Relaxed point defects in MgCrN2 (R-3m)

Each is one defect in a periodic cell, named by the atoms that it adds and removes. Nearby atoms may have rearranged, and its site needn't be the most stable one. Unless it was free, the lattice is the bulk crystal's, which may come from another functional.

One N vacancy (Cr20Mg20N39, net moment 43 μB), relaxed in r2SCAN:
79
Lattice="7.3825 -0.8365 -4.9146 -7.3825 -0.8365 -4.9146 0 10.1333 -0.0163" pbc="T T T"
N 1.467 -0.825 -8.532
N -1.477 4.23 -8.535
N 1.465 4.242 -8.49
N -0.007 6.773 -8.504
N -1.477 -0.777 -8.389
N -0.048 1.672 -8.39
Cr -3.178 -0.112 -7.523
Cr 0.225 -0.112 -7.523
Cr -1.477 2.786 -7.514
Cr 1.486 2.575 -7.383
Cr -2.984 5.122 -7.353
Cr 0.031 5.122 -7.353
Cr 2.968 5.101 -7.388
Cr -1.477 7.594 -7.395
Cr 1.493 7.574 -7.353
Cr 3.035 0.051 -7.304
N -4.375 0.846 -6.272
N 1.422 0.846 -6.272
N -2.911 3.346 -6.272
N -0.042 3.346 -6.272
N 2.951 3.403 -6.251
N -4.414 5.94 -6.257
N -1.477 5.92 -6.26
N 1.461 5.94 -6.257
N 4.437 5.915 -6.261
N -2.924 8.526 -6.285
N -0.029 8.526 -6.285
N 2.947 8.458 -6.281
N 4.418 0.855 -6.241
Mg 4.395 4.233 -4.951
Mg 4.452 9.253 -4.98
Mg -4.401 -0.836 -4.928
Mg 1.448 -0.836 -4.928
Mg -5.895 1.74 -4.946
Mg 2.942 1.74 -4.946
Mg 5.906 1.683 -4.875
Mg -4.441 4.247 -4.915
Mg -1.477 4.214 -4.936
Mg 1.488 4.247 -4.915
Mg -5.91 6.773 -4.909
Mg -2.943 6.753 -4.917
Mg -0.01 6.753 -4.917
Mg 2.957 6.773 -4.909
Mg 5.906 6.776 -4.941
Mg -3.046 1.753 -4.843
Mg 0.093 1.753 -4.843
Mg -1.477 9.181 -4.837
N -2.939 0.011 -3.592
N -0.014 0.011 -3.592
N 2.962 0.011 -3.618
N -1.477 2.522 -3.615
N -4.46 2.554 -3.566
N 1.507 2.554 -3.566
N -2.962 5.061 -3.582
N 0.008 5.061 -3.582
N 2.965 5.078 -3.575
N -1.477 7.545 -3.573
N -4.44 7.623 -3.586
N 1.487 7.623 -3.586
N 4.437 7.61 -3.589
N 4.477 2.509 -3.476
Cr -1.477 0.831 -2.526
Cr -2.935 3.402 -2.464
Cr -0.018 3.402 -2.464
Cr 2.943 3.412 -2.468
Cr -1.477 5.827 -2.489
Cr 1.462 5.937 -2.474
Cr 1.395 0.888 -2.389
Cr -2.967 8.369 -2.444
Cr 0.014 8.369 -2.444
Cr 2.937 8.41 -2.438
N -1.477 9.273 -1.379
N 1.483 9.294 -1.366
N 0.011 1.691 -1.327
N -1.477 4.197 -1.324
N 1.478 4.239 -1.336
N -0.007 6.751 -1.347
Mg -0.023 10.09 -0.065
Mg 0.035 5.07 -0.036
